Relaxed point defects in Sr5Nb4O15 (P-3c1)

Each is one defect in a periodic cell, named by the atoms that it adds and removes. Nearby atoms may have rearranged, and its site needn't be the most stable one. Unless it was free, the lattice is the bulk crystal's, which may come from another functional.

N in place of one O atom (NNb24O89Sr30, charge +1), loosely relaxed in r2SCAN:
144
Lattice="8.507 4.9115 0 0 9.8231 0 0 0 22.9563" pbc="T T T"
Sr 0.009 3.267 0.699
Sr 5.674 3.276 0.702
Sr 2.838 8.18 0.682
O 2.474 3.261 1.257
O 4.457 5.415 1.265
O 1.598 6.06 1.261
O 7.27 6.06 1.262
O 5.298 8.174 1.253
O 1.622 10.32 1.255
O 7.294 10.319 1.263
O 4.433 10.97 1.259
O 8.136 13.085 1.257
Nb 2.84 4.911 2.068
Nb 0.007 9.822 2.067
Nb 5.675 9.819 2.065
Sr 0.005 6.547 3.237
Sr 5.671 6.553 3.235
Sr 2.84 11.462 3.233
O 0.289 1.621 3.527
O 4.099 3.865 3.537
O 1.297 4.338 3.519
O 6.959 4.352 3.518
O 3.112 6.53 3.533
O 1.258 8.768 3.526
O 6.932 8.767 3.523
O 4.129 9.257 3.52
O 5.955 11.446 3.53
Nb 0 3.279 4.52
Nb 5.679 3.279 4.52
Nb 2.836 8.19 4.52
Sr 0.005 0.011 5.741
Sr 2.835 4.919 5.739
O 7.229 7.14 5.745
O 4.389 7.602 5.741
O 2.566 9.841 5.728
Sr 5.673 9.826 5.732
O 8.245 9.841 5.725
O 7.239 12.533 5.739
O 1.541 2.691 5.761
O 5.423 4.913 5.76
O 1.562 7.163 5.766
O 4.397 12.059 5.759
Nb 2.836 1.642 6.944
Nb 5.67 6.559 6.951
Nb 8.5 11.472 6.953
O 1.288 5.47 7.943
O 5.955 8.225 7.938
O 6.914 10.894 7.928
O 1.278 1.048 7.998
O 3.114 3.28 7.975
O 6.973 5.527 8.006
O 4.1 5.973 7.96
O 0.276 8.19 8.013
O 4.112 10.375 7.956
Sr 5.677 3.299 8.224
Sr 2.826 8.192 8.237
Sr 8.504 8.182 8.224
Nb 0.003 0.021 9.449
Nb 2.813 4.923 9.397
Nb 5.66 9.816 9.382
O 1.571 3.782 10.212
O 4.42 4.384 10.206
O 2.454 6.577 10.205
O 4.446 8.654 10.21
O 7.299 9.36 10.165
O 5.268 11.474 10.184
O 7.245 13.619 10.243
O 8.173 6.567 10.318
O 1.61 9.356 10.307
Sr 2.843 1.676 10.666
Sr 8.505 11.512 10.74
Sr 5.676 6.492 10.76
Sr 8.414 8.362 12.118
Sr 5.543 13.018 12.123
Sr 2.911 8.116 12.157
O 3.1 3.202 12.717
O 6.811 5.26 12.72
O 1.231 5.453 12.736
O 4.094 5.978 12.703
O 0.456 8.159 12.703
O 5.971 8.167 12.726
O 6.903 10.942 12.706
O 3.983 10.343 12.753
O 0.799 1.573 13.437
Nb 2.824 4.87 13.529
Nb 5.63 9.833 13.539
Nb 8.32 14.544 13.634
N 8.479 6.662 14.641
Sr 0.026 6.482 14.742
Sr 5.634 6.562 14.68
Sr 2.848 1.644 14.837
O 1.588 9.236 14.95
O 4.445 4.323 14.951
O 2.618 6.538 14.973
O 4.438 8.787 15.022
O 7.198 9.312 14.998
O 5.401 11.459 14.969
O 1.635 3.94 15.064
O 7.333 13.667 15.071
Nb 0.007 3.286 15.966
Nb 2.832 8.183 15.98
Nb 5.614 13.056 16.061
O 6.992 7.379 16.977
O 1.288 2.226 17.248
O 4.095 2.683 17.172
O 0.24 4.899 17.216
Sr 2.808 4.926 17.223
O 4.149 7.123 17.211
O 1.295 7.577 17.192
O 3.105 9.83 17.205
Sr 5.684 9.777 17.193
O 6.954 12.012 17.201
O 5.934 4.835 17.255
Sr 0.006 9.812 17.259
Nb 0.002 6.543 18.435
Nb 5.674 6.514 18.421
Nb 2.81 11.434 18.455
O 5.497 8.222 19.337
O 2.591 3.286 19.44
O 4.411 5.493 19.449
O 1.588 5.951 19.416
O 7.288 5.979 19.394
O 4.433 10.874 19.4
O 8.228 13.125 19.403
O 1.567 10.36 19.45
O 7.239 10.406 19.456
Sr 2.862 8.16 19.72
Sr 5.669 13.082 19.746
Sr 0.015 3.278 19.752
Nb 2.835 4.9 20.905
Nb 5.687 9.821 20.878
Nb 8.506 14.725 20.895
O 0.385 1.64 21.694
O 4.084 3.763 21.708
O 1.223 4.405 21.708
O 6.886 4.408 21.689
O 3.215 6.556 21.692
O 1.239 8.656 21.685
O 6.919 8.667 21.69
O 4.065 9.294 21.657
O 6.036 11.461 21.706
Sr 5.674 6.545 22.293
Sr 2.851 11.447 22.286
Sr 8.503 11.452 22.292

N in place of one O atom (NNb24O89Sr30, charge +3), loosely relaxed in r2SCAN:
144
Lattice="8.507 4.9115 0 0 9.8231 0 0 0 22.9563" pbc="T T T"
Sr 0.019 3.281 0.695
Sr 5.661 3.28 0.712
Sr 2.825 8.172 0.7
O 2.484 3.26 1.307
O 4.44 5.415 1.268
O 1.58 6.038 1.258
O 7.265 6.066 1.267
O 5.279 8.175 1.294
O 1.614 10.314 1.289
O 7.282 10.301 1.295
O 4.426 10.966 1.288
O 8.124 13.086 1.291
Nb 2.831 4.928 2.094
Nb 8.496 4.92 2.089
Nb 5.66 9.82 2.101
Sr 5.657 6.55 3.24
Sr 8.502 11.466 3.249
Sr 2.841 1.665 3.271
O 0.273 1.64 3.527
O 3.087 6.588 3.492
O 5.939 11.491 3.521
O 4.127 3.976 3.634
O 1.296 4.361 3.575
O 6.971 4.381 3.579
O 1.261 8.804 3.589
O 6.919 8.784 3.605
O 4.137 9.296 3.604
Nb 0.005 3.263 4.54
Nb 2.828 8.189 4.543
Nb 5.684 13.091 4.564
O 1.581 2.645 5.735
O 4.45 7.474 5.706
Sr 0.005 9.803 5.704
Sr 5.646 9.828 5.747
O 7.295 12.43 5.699
Sr 2.875 4.906 5.783
O 1.613 7.133 5.796
O 8.265 9.782 5.842
O 4.415 12.065 5.78
O 7.317 7.109 5.852
O 2.597 9.777 5.876
O 5.619 4.825 5.996
Nb 0.008 6.529 6.946
Nb 2.812 1.645 7.004
Nb 5.684 6.581 6.995
O 3.109 3.366 7.918
O 0.276 8.302 7.92
O 5.889 8.347 7.854
O 1.327 5.534 8.001
O 4.138 10.496 8.045
O 1.288 1.179 8.142
O 4.179 6.005 8.068
Sr 8.471 8.229 8.115
O 7.023 10.927 8.067
Sr 2.844 8.168 8.231
Sr 5.644 13.078 8.249
O 7.008 5.838 8.413
Nb 2.793 4.844 9.434
Nb 0.006 9.676 9.404
Nb 5.676 9.788 9.419
O 1.523 3.699 10.217
O 4.413 4.293 10.222
O 4.39 8.686 10.213
O 7.252 9.092 10.199
O 1.652 9.281 10.188
O 7.283 13.419 10.163
O 2.494 6.508 10.253
O 5.381 11.414 10.297
Sr 5.562 6.56 10.611
Sr 8.495 11.339 10.731
Sr 2.918 11.43 10.693
N 8.176 5.902 11.296
O 0.811 1.105 12.142
Sr 2.879 8.062 12.15
Sr 5.678 13.085 12.133
O 7.167 5.425 12.205
Sr 8.43 8.333 12.292
O 1.281 5.462 12.721
O 4.237 5.87 12.697
O 0.422 8.149 12.719
O 5.921 8.146 12.733
O 6.916 10.897 12.705
O 3.108 3.17 12.767
O 3.934 10.308 12.779
Nb 2.875 4.868 13.512
Nb 5.595 9.819 13.511
Nb 0.068 9.684 13.68
Sr 5.682 6.563 14.717
O 8.336 6.651 14.731
Sr 8.506 11.401 14.686
O 7.108 13.88 14.697
Sr 2.881 1.709 14.842
O 2.607 6.679 14.837
O 7.217 9.255 14.936
O 1.57 9.387 14.876
O 5.417 11.527 14.922
O 1.585 3.977 15.033
O 4.312 4.384 15.048
O 4.467 8.844 15.064
Nb 5.607 3.289 16.029
Nb 2.904 8.159 16.022
Nb 8.503 8.208 15.959
O 1.298 2.228 17.148
O 5.991 4.947 17.142
O 6.945 7.537 17.083
O 1.278 7.631 17.098
O 7.048 12.152 17.051
O 4.161 2.694 17.188
O 0.202 4.922 17.196
Sr 2.795 4.904 17.223
O 4.086 7.129 17.182
Sr 5.71 9.846 17.193
O 3.073 9.878 17.161
Sr 0.021 0.017 17.28
Nb 5.707 6.541 18.431
Nb 0.01 6.581 18.407
Nb 2.807 1.623 18.451
O 5.433 8.235 19.343
O 2.55 3.323 19.367
O 4.407 5.48 19.386
O 1.586 6.001 19.356
O 7.268 5.991 19.403
O 1.539 10.4 19.426
O 7.184 10.492 19.385
O 4.395 10.88 19.403
O 8.24 13.164 19.372
Sr 2.855 8.188 19.749
Sr 8.501 8.222 19.739
Sr 5.676 13.087 19.762
Nb 2.842 4.912 20.873
Nb 8.506 4.913 20.91
Nb 5.665 9.838 20.881
O 0.382 1.656 21.691
O 4.064 3.759 21.681
O 1.217 4.435 21.662
O 6.882 4.418 21.689
O 3.224 6.562 21.663
O 1.235 8.667 21.694
O 6.921 8.697 21.665
O 4.063 9.311 21.682
O 6.022 11.474 21.706
Sr 5.673 6.566 22.317
Sr 2.843 11.451 22.334
Sr 8.484 11.456 22.323

N in place of one O atom (NNb24O89Sr30, atomic moments summing to 0.7 μB), loosely relaxed in r2SCAN:
144
Lattice="8.507 4.9115 0 0 9.8231 0 0 0 22.9563" pbc="T T T"
Sr 0.002 3.274 0.689
Sr 5.672 3.278 0.696
Sr 2.839 8.188 0.684
O 2.463 3.263 1.257
O 4.453 5.415 1.267
O 1.594 6.065 1.265
O 7.265 6.062 1.264
O 5.3 8.174 1.255
O 1.617 10.325 1.259
O 7.289 10.325 1.261
O 4.428 10.971 1.263
O 8.134 13.086 1.255
Nb 2.835 4.912 2.069
Nb 0.002 9.822 2.068
Nb 5.672 9.821 2.066
Sr 2.833 1.636 3.236
Sr 5.669 6.549 3.237
Sr 8.504 11.459 3.236
O 0.279 1.615 3.532
O 4.091 3.851 3.526
O 1.287 4.342 3.518
O 6.957 4.341 3.516
O 3.116 6.525 3.536
O 1.255 8.762 3.523
O 6.928 8.764 3.524
O 4.122 9.252 3.516
O 5.95 11.438 3.532
Nb 5.668 3.275 4.524
Nb 2.832 8.186 4.524
Nb 8.504 8.187 4.525
O 1.546 2.693 5.744
Sr 2.829 4.912 5.741
O 5.4 4.927 5.725
Sr 8.501 4.914 5.74
O 4.383 7.609 5.745
O 2.561 9.839 5.721
Sr 5.666 9.825 5.74
O 8.236 9.838 5.725
O 7.219 12.52 5.745
O 1.553 7.145 5.751
O 7.223 7.147 5.752
O 4.39 12.058 5.755
Nb 2.826 1.637 6.957
Nb 5.662 6.551 6.956
Nb 8.498 11.462 6.957
O 4.117 10.374 7.944
O 6.921 10.876 7.95
O 1.252 1.049 7.956
O 3.106 3.287 7.964
O 1.283 5.47 7.952
O 6.954 5.471 7.951
O 4.087 5.962 7.95
O 0.28 8.199 7.964
O 5.943 8.198 7.967
Sr 5.659 3.273 8.238
Sr 2.826 8.183 8.25
Sr 8.494 8.185 8.248
Nb 2.822 4.909 9.412
Nb 8.49 4.909 9.414
Nb 5.653 9.821 9.411
O 1.581 3.764 10.226
O 4.44 4.407 10.215
O 2.455 6.562 10.218
O 8.116 6.559 10.223
O 4.415 8.675 10.229
O 1.599 9.326 10.232
O 7.273 9.328 10.216
O 5.26 11.473 10.206
O 7.252 13.574 10.211
Sr 2.807 1.635 10.806
Sr -0.001 6.549 10.789
Sr 5.651 6.546 10.787
Sr 5.636 13.057 12.138
Sr 2.822 8.184 12.174
Sr 8.488 8.208 12.159
O 3.198 3.253 12.741
O 1.219 5.412 12.749
O 6.833 5.357 12.692
O 4.062 6.067 12.731
O 0.374 8.135 12.719
O 6.908 10.96 12.725
O 1.188 1.181 12.773
O 6.048 8.167 12.755
O 4.047 10.319 12.752
Nb 2.836 4.908 13.547
Nb 8.442 4.878 13.51
Nb 5.674 9.823 13.556
Sr 5.64 6.545 14.693
Sr 0.014 6.576 14.713
Sr 2.816 11.432 14.712
N 8.309 6.551 14.914
O 1.577 9.182 14.941
O 1.582 3.848 15.003
O 4.39 4.349 15.002
O 2.573 6.496 15.032
O 4.438 8.761 15.026
O 7.217 9.342 15.03
O 5.378 11.463 14.99
O 7.262 13.72 15.013
Nb 5.664 3.269 16.011
Nb 2.837 8.182 15.997
Nb 8.504 8.224 16
O 6.963 7.514 17.099
Sr 0.017 0.011 17.244
O 4.138 2.704 17.227
Sr 2.837 4.914 17.23
O 5.941 4.897 17.242
O 0.285 4.953 17.249
O 4.124 7.137 17.246
O 1.304 7.626 17.237
Sr 5.67 9.824 17.212
O 3.092 9.857 17.184
O 6.97 12.051 17.205
O 1.288 2.283 17.284
Nb 2.831 1.646 18.438
Nb 5.671 6.53 18.436
Nb 0.011 6.562 18.442
O 7.277 5.994 19.419
O 5.454 8.228 19.386
O 1.571 10.386 19.448
O 4.425 10.868 19.419
O 8.221 13.147 19.426
O 2.591 3.297 19.468
O 4.408 5.491 19.468
O 1.588 5.981 19.452
O 7.234 10.42 19.46
Sr 0.018 3.288 19.737
Sr 2.855 8.187 19.72
Sr 5.67 13.088 19.729
Nb 0.003 0.002 20.89
Nb 2.839 4.915 20.914
Nb 5.68 9.828 20.886
O 0.384 1.655 21.697
O 4.087 3.775 21.722
O 1.222 4.419 21.717
O 6.892 4.418 21.697
O 3.221 6.57 21.708
O 1.245 8.675 21.695
O 6.92 8.677 21.695
O 4.064 9.312 21.686
O 6.036 11.474 21.709
Sr 5.676 6.549 22.282
Sr 2.844 11.459 22.272
Sr 8.503 11.465 22.276

N in place of one O atom (NNb24O89Sr30, charge +2, atomic moments summing to 0.7 μB), loosely relaxed in r2SCAN:
144
Lattice="8.507 4.9115 0 0 9.8231 0 0 0 22.9563" pbc="T T T"
Sr 0.019 3.288 0.689
Sr 5.663 3.272 0.69
Sr 2.823 8.181 0.674
O 2.491 3.254 1.306
O 4.455 5.401 1.272
O 1.589 6.036 1.251
O 7.271 6.069 1.261
O 5.281 8.167 1.278
O 1.619 10.317 1.276
O 7.282 10.309 1.29
O 4.422 10.955 1.266
O 8.129 13.085 1.282
Nb 2.837 4.925 2.087
Nb 8.502 4.921 2.072
Nb 5.656 9.814 2.083
Sr 5.662 6.555 3.226
Sr 8.5 11.458 3.233
Sr 2.852 1.652 3.255
O 0.288 1.621 3.526
O 3.106 6.564 3.49
O 5.925 11.482 3.51
O 4.128 3.953 3.643
O 1.298 4.357 3.562
O 6.967 4.381 3.558
O 1.271 8.783 3.568
O 6.938 8.772 3.585
O 4.151 9.277 3.579
Nb 0.018 3.254 4.534
Nb 2.836 8.174 4.535
Nb 5.704 13.09 4.554
O 7.345 12.408 5.629
O 1.621 2.641 5.707
O 4.479 7.471 5.685
Sr 0.027 9.794 5.687
Sr 5.66 9.81 5.734
Sr 2.893 4.902 5.786
O 1.643 7.12 5.785
O 7.331 7.096 5.837
O 2.622 9.774 5.832
O 8.274 9.759 5.832
O 4.454 12.053 5.807
O 5.649 4.805 5.992
Nb 0.007 6.513 6.934
Nb 5.703 6.574 6.995
Nb 2.847 11.463 6.979
O 5.912 8.342 7.844
O 0.279 8.285 7.876
O 3.113 3.322 7.954
O 1.329 5.514 7.972
O 4.16 5.976 8.012
O 4.113 10.436 8.042
O 6.998 10.945 8.022
O 1.283 1.138 8.07
Sr 2.861 8.144 8.22
Sr 8.493 8.213 8.162
Sr 5.651 3.285 8.284
O 7.013 5.834 8.379
Nb 0.048 9.692 9.35
Nb 2.804 4.885 9.442
Nb 5.673 9.764 9.419
O 1.539 3.738 10.216
O 4.42 4.338 10.241
O 2.44 6.533 10.235
O 4.441 8.62 10.224
O 1.659 9.225 10.176
O 7.282 9.167 10.195
O 5.354 11.423 10.244
O 7.29 13.554 10.231
Sr 2.867 11.446 10.646
Sr 5.699 6.495 10.798
Sr 8.465 11.412 10.764
N 8.455 6.252 10.929
O 0.721 1.165 12.019
Sr 2.816 8.118 12.156
Sr 5.556 13.005 12.175
Sr 8.418 8.404 12.345
O 3.024 3.198 12.75
O 4.083 5.99 12.679
O 0.327 8.201 12.716
O 3.961 10.349 12.744
O 6.905 10.885 12.7
O 6.745 5.285 12.811
O 1.238 5.52 12.759
O 5.938 8.151 12.753
Nb 2.833 4.903 13.529
Nb 5.585 9.822 13.53
Nb 8.344 4.839 13.62
Sr 5.619 6.585 14.728
O 8.463 6.632 14.72
Sr 8.501 11.453 14.717
Sr 2.849 1.704 14.829
O 1.669 9.311 14.811
O 4.458 4.319 14.911
O 7.278 9.235 14.914
O 5.456 11.485 14.935
O 2.657 6.577 14.953
O 1.642 3.972 15.082
O 4.477 8.841 15.068
O 7.37 13.74 15.078
Nb 0.021 3.3 15.982
Nb 5.64 3.267 16.039
Nb 2.82 8.226 15.961
O 6.967 7.473 17.046
O 4.097 2.681 17.126
O 1.245 7.602 17.092
O 1.298 2.194 17.167
O 0.21 4.869 17.241
O 5.91 4.878 17.224
Sr 2.821 4.958 17.217
O 4.126 7.165 17.214
O 3.068 9.831 17.211
Sr 5.678 9.8 17.202
O 6.951 12.03 17.194
Sr 8.493 4.937 17.266
Nb 2.818 1.64 18.445
Nb 5.663 6.56 18.417
Nb 8.502 11.484 18.429
O 2.568 3.331 19.375
O 4.408 5.514 19.443
O 1.608 6.003 19.367
O 7.267 5.986 19.395
O 5.476 8.252 19.364
O 4.43 10.899 19.385
O 8.25 13.16 19.379
O 1.561 10.422 19.458
O 7.25 10.454 19.475
Sr 5.673 3.29 19.743
Sr 2.854 8.202 19.721
Sr 8.499 8.206 19.74
Nb 2.831 4.927 20.879
Nb 8.497 4.929 20.895
Nb 5.674 9.841 20.888
O 0.367 1.661 21.706
O 4.059 3.77 21.686
O 1.21 4.431 21.672
O 6.882 4.418 21.691
O 3.206 6.573 21.687
O 1.228 8.677 21.683
O 6.907 8.694 21.704
O 4.052 9.323 21.667
O 6.02 11.486 21.71
Sr 5.669 6.557 22.293
Sr 2.836 11.458 22.3
Sr 8.486 11.463 22.293
